Relaxed structures: P6/mmm TaB2(0001) on I-42m Cu2ZnGeS4(001)

10 cells of TaB2(0001) on 3 of Cu2ZnGeS4(001), with [1-100] along [100]; the film is strained by +2.5% and −1.4% in the plane and −0.2% along its normal. The learned potential PET-MAD placed the film on the substrate, for up to three pairs of terminations. DFT then relaxed up to 6 Å on each side of the interface, with the rest of the substrate held and the rest of the film rigid, and the same atoms of each slab alone.

The interface (80 B, 30 Cu, 15 Ge, 60 S, 40 Ta and 15 Zn atoms), relaxed in r2SCAN+rVV10:
240
Lattice="5.2623 0 0 0 15.787 0 0 0 51.2" pbc="T T F"
Cu 2.623 0.004 6.638
Cu 2.623 5.267 6.638
Cu 2.623 10.529 6.638
S 1.218 1.538 6.896
S 4.032 3.737 6.895
S 1.218 6.801 6.896
S 4.032 8.999 6.895
S 1.218 12.063 6.896
S 4.032 14.261 6.895
Zn 5.259 0.003 8.228
Zn 5.259 5.266 8.228
Zn 5.259 10.528 8.228
Ge 2.628 2.635 8.273
Ge 2.628 7.897 8.273
Ge 2.628 13.159 8.273
S 3.899 1.348 9.626
S 1.359 3.926 9.626
S 3.899 6.61 9.626
S 1.359 9.189 9.626
S 3.899 11.872 9.626
S 1.359 14.451 9.626
Cu 2.632 0.003 10.93
Cu 0.004 2.633 10.903
Cu 2.632 5.265 10.93
Cu 0.004 7.895 10.903
Cu 2.632 10.528 10.93
Cu 0.004 13.157 10.903
S 1.276 1.276 12.223
S 3.986 3.986 12.223
S 1.276 6.538 12.223
S 3.986 9.249 12.223
S 1.276 11.801 12.223
S 3.986 14.511 12.223
Ge 0 0 13.568
Zn 2.631 2.631 13.568
Ge 0 5.262 13.568
Zn 2.631 7.894 13.568
Ge 0 10.525 13.568
Zn 2.631 13.156 13.568
S 3.986 1.276 14.914
S 1.276 3.986 14.914
S 3.986 6.538 14.914
S 1.276 9.249 14.914
S 3.986 11.801 14.914
S 1.276 14.511 14.914
Cu 2.631 0 16.213
Cu 0 2.631 16.213
Cu 2.631 5.262 16.213
Cu 0 7.894 16.213
Cu 2.631 10.525 16.213
Cu 0 13.156 16.213
S 1.355 1.355 17.513
S 3.907 3.907 17.513
S 1.355 6.617 17.513
S 3.907 9.17 17.513
S 1.355 11.88 17.513
S 3.907 14.432 17.513
Zn 0 0 18.859
Ge 2.631 2.631 18.859
Zn 0 5.262 18.859
Ge 2.631 7.894 18.859
Zn 0 10.525 18.859
Ge 2.631 13.156 18.859
S 3.907 1.355 20.204
S 1.355 3.907 20.204
S 3.907 6.617 20.204
S 1.355 9.17 20.204
S 3.907 11.88 20.204
S 1.355 14.432 20.204
Cu 2.631 0 21.504
Cu 0 2.631 21.504
Cu 2.631 5.262 21.504
Cu 0 7.894 21.504
Cu 2.631 10.525 21.504
Cu 0 13.156 21.504
S 1.276 1.276 22.803
S 3.986 3.986 22.803
S 1.276 6.538 22.803
S 3.986 9.249 22.803
S 1.276 11.801 22.803
S 3.986 14.511 22.803
Ge 0 0 24.149
Zn 2.631 2.631 24.149
Ge 0 5.262 24.149
Zn 2.631 7.894 24.149
Ge 0 10.525 24.149
Zn 2.631 13.156 24.149
S 3.986 1.276 25.494
S 1.276 3.986 25.494
S 3.986 6.538 25.494
S 1.276 9.249 25.494
S 3.986 11.801 25.494
S 1.276 14.511 25.494
Cu 5.207 2.705 26.762
Cu 2.556 5.335 26.816
Cu 0.014 7.895 26.778
Cu 5.225 13.209 26.771
Cu 2.645 15.749 26.784
Cu 2.658 10.513 26.923
S 1.308 1.363 27.964
S 3.9 3.988 28.07
S 1.264 11.892 28.072
S 3.864 14.387 28.132
S 1.309 6.66 28.167
S 3.931 9.055 28.161
Zn 4.918 0.35 29.215
Ge 3.134 12.464 29.198
Ge 2.807 2.423 29.305
Zn 0.074 10.365 29.445
Zn 0.059 5.215 29.493
Ge 2.879 7.538 29.671
S 1.496 3.731 30.692
S 1.804 9.481 30.746
Cu 3.651 1.405 31.145
Cu 3.142 5.386 31.14
Cu 3.377 11.125 31.136
S 0.532 0.51 31.49
S 0.526 12.886 31.498
S 3.136 14.624 31.494
S 0.481 6.752 31.557
Ta 2.325 3.566 33.112
Ta 4.917 14.572 33.147
Ta 2.278 0.397 33.24
Ta 4.906 5.13 33.238
Ta 2.328 9.836 33.177
Ta 2.286 13.016 33.184
Ta 4.953 1.995 33.3
Ta 2.269 6.724 33.273
Ta 4.92 8.286 33.267
Ta 4.927 11.425 33.254
B 1.432 5.119 34.749
B 0.546 0.389 34.776
B 4.069 0.412 34.761
B 1.434 2.001 34.785
B 3.175 1.987 34.757
B 0.556 3.562 34.751
B 4.044 3.554 34.787
B 3.168 5.115 34.754
B 0.542 6.707 34.791
B 4.069 6.706 34.766
B 1.412 8.295 34.777
B 3.171 8.298 34.771
B 0.54 9.865 34.76
B 4.038 9.86 34.8
B 1.43 11.416 34.759
B 3.173 11.435 34.764
B 0.556 13.016 34.765
B 4.071 12.992 34.759
B 1.444 14.591 34.76
B 3.186 14.594 34.763
Ta 2.308 0.384 36.408
Ta 4.938 1.973 36.429
Ta 2.3 3.553 36.427
Ta 4.942 5.136 36.42
Ta 2.301 6.704 36.412
Ta 4.939 8.285 36.426
Ta 2.295 9.862 36.431
Ta 4.941 11.452 36.433
Ta 2.307 13.024 36.408
Ta 4.943 14.599 36.401
B 0.551 0.392 38.064
B 4.059 0.392 38.064
B 1.428 1.971 38.064
B 3.182 1.971 38.064
B 0.551 3.55 38.064
B 4.059 3.55 38.064
B 1.428 5.128 38.064
B 3.182 5.128 38.064
B 0.551 6.707 38.064
B 4.059 6.707 38.064
B 1.428 8.286 38.064
B 3.182 8.286 38.064
B 0.551 9.864 38.064
B 4.059 9.864 38.064
B 1.428 11.443 38.064
B 3.182 11.443 38.064
B 0.551 13.022 38.064
B 4.059 13.022 38.064
B 1.428 14.6 38.064
B 3.182 14.6 38.064
Ta 2.305 0.392 39.715
Ta 4.936 1.971 39.715
Ta 2.305 3.55 39.715
Ta 4.936 5.128 39.715
Ta 2.305 6.707 39.715
Ta 4.936 8.286 39.715
Ta 2.305 9.864 39.715
Ta 4.936 11.443 39.715
Ta 2.305 13.022 39.715
Ta 4.936 14.6 39.715
B 0.549 0.391 41.35
B 4.058 0.391 41.349
B 1.427 1.97 41.349
B 3.18 1.97 41.35
B 0.549 3.548 41.35
B 4.058 3.549 41.349
B 1.427 5.127 41.349
B 3.18 5.127 41.35
B 0.549 6.706 41.35
B 4.058 6.706 41.349
B 1.427 8.285 41.349
B 3.18 8.284 41.35
B 0.549 9.863 41.35
B 4.058 9.863 41.349
B 1.427 11.442 41.349
B 3.18 11.442 41.35
B 0.549 13.021 41.35
B 4.058 13.021 41.349
B 1.427 14.6 41.349
B 3.18 14.599 41.35
Ta 2.304 0.388 42.979
Ta 4.936 1.967 42.979
Ta 2.304 3.546 42.979
Ta 4.936 5.124 42.979
Ta 2.304 6.703 42.979
Ta 4.936 8.282 42.979
Ta 2.304 9.861 42.979
Ta 4.936 11.439 42.979
Ta 2.304 13.018 42.979
Ta 4.936 14.597 42.979
B 0.547 0.388 44.602
B 4.063 0.39 44.602
B 1.432 1.969 44.602
B 3.178 1.967 44.602
B 0.547 3.546 44.602
B 4.063 3.547 44.602
B 1.432 5.126 44.602
B 3.178 5.125 44.602
B 0.547 6.703 44.602
B 4.063 6.705 44.602
B 1.432 8.283 44.602
B 3.178 8.282 44.602
B 0.547 9.861 44.602
B 4.063 9.862 44.602
B 1.432 11.441 44.602
B 3.178 11.439 44.602
B 0.547 13.018 44.602
B 4.063 13.019 44.602
B 1.432 14.598 44.602
B 3.178 14.597 44.602

The strained slab of P6/mmm TaB2(0001) alone (80 B and 40 Ta atoms), relaxed in r2SCAN+rVV10:
120
Lattice="5.2623 0 0 0 15.787 0 0 0 25.6" pbc="T T F"
Ta 2.309 0.396 7.155
Ta 4.94 1.975 7.155
Ta 2.309 3.554 7.155
Ta 4.94 5.132 7.155
Ta 2.309 6.711 7.155
Ta 4.94 8.29 7.155
Ta 2.309 9.868 7.155
Ta 4.94 11.447 7.155
Ta 2.309 13.026 7.155
Ta 4.94 14.604 7.155
B 0.552 0.396 8.653
B 4.065 0.396 8.653
B 1.434 1.975 8.653
B 3.183 1.975 8.653
B 0.552 3.553 8.653
B 4.065 3.553 8.653
B 1.434 5.132 8.653
B 3.183 5.132 8.653
B 0.552 6.711 8.653
B 4.065 6.711 8.653
B 1.434 8.289 8.653
B 3.183 8.289 8.653
B 0.552 9.868 8.653
B 4.065 9.868 8.653
B 1.434 11.447 8.653
B 3.183 11.447 8.653
B 0.552 13.026 8.653
B 4.065 13.026 8.653
B 1.434 14.604 8.653
B 3.183 14.604 8.653
Ta 2.309 0.396 10.318
Ta 4.94 1.975 10.318
Ta 2.309 3.554 10.318
Ta 4.94 5.132 10.318
Ta 2.309 6.711 10.318
Ta 4.94 8.29 10.318
Ta 2.309 9.868 10.318
Ta 4.94 11.447 10.318
Ta 2.309 13.026 10.318
Ta 4.94 14.604 10.318
B 0.555 0.396 11.964
B 4.063 0.396 11.964
B 1.432 1.975 11.964
B 3.186 1.975 11.964
B 0.555 3.554 11.964
B 4.063 3.554 11.964
B 1.432 5.132 11.964
B 3.186 5.132 11.964
B 0.555 6.711 11.964
B 4.063 6.711 11.964
B 1.432 8.29 11.964
B 3.186 8.29 11.964
B 0.555 9.868 11.964
B 4.063 9.868 11.964
B 1.432 11.447 11.964
B 3.186 11.447 11.964
B 0.555 13.026 11.964
B 4.063 13.026 11.964
B 1.432 14.604 11.964
B 3.186 14.604 11.964
Ta 2.309 0.396 13.615
Ta 4.94 1.975 13.615
Ta 2.309 3.554 13.615
Ta 4.94 5.132 13.615
Ta 2.309 6.711 13.615
Ta 4.94 8.29 13.615
Ta 2.309 9.868 13.615
Ta 4.94 11.447 13.615
Ta 2.309 13.026 13.615
Ta 4.94 14.604 13.615
B 0.553 0.395 15.25
B 4.062 0.395 15.249
B 1.431 1.974 15.249
B 3.184 1.974 15.25
B 0.553 3.552 15.25
B 4.062 3.553 15.249
B 1.431 5.131 15.249
B 3.184 5.131 15.25
B 0.553 6.71 15.25
B 4.062 6.71 15.249
B 1.431 8.289 15.249
B 3.184 8.289 15.25
B 0.553 9.867 15.25
B 4.062 9.867 15.249
B 1.431 11.446 15.249
B 3.184 11.446 15.25
B 0.553 13.025 15.25
B 4.062 13.025 15.249
B 1.431 14.604 15.249
B 3.184 14.603 15.25
Ta 2.308 0.392 16.879
Ta 4.94 1.971 16.879
Ta 2.308 3.55 16.879
Ta 4.94 5.128 16.879
Ta 2.308 6.707 16.879
Ta 4.94 8.286 16.879
Ta 2.308 9.865 16.879
Ta 4.94 11.443 16.879
Ta 2.308 13.022 16.879
Ta 4.94 14.601 16.879
B 0.551 0.392 18.502
B 4.067 0.394 18.502
B 1.436 1.973 18.502
B 3.182 1.971 18.502
B 0.551 3.55 18.502
B 4.067 3.551 18.502
B 1.436 5.13 18.502
B 3.182 5.128 18.502
B 0.551 6.707 18.502
B 4.067 6.709 18.502
B 1.436 8.287 18.502
B 3.182 8.286 18.502
B 0.551 9.865 18.502
B 4.067 9.866 18.502
B 1.436 11.445 18.502
B 3.182 11.443 18.502
B 0.551 13.022 18.502
B 4.067 13.023 18.502
B 1.436 14.602 18.502
B 3.182 14.601 18.502
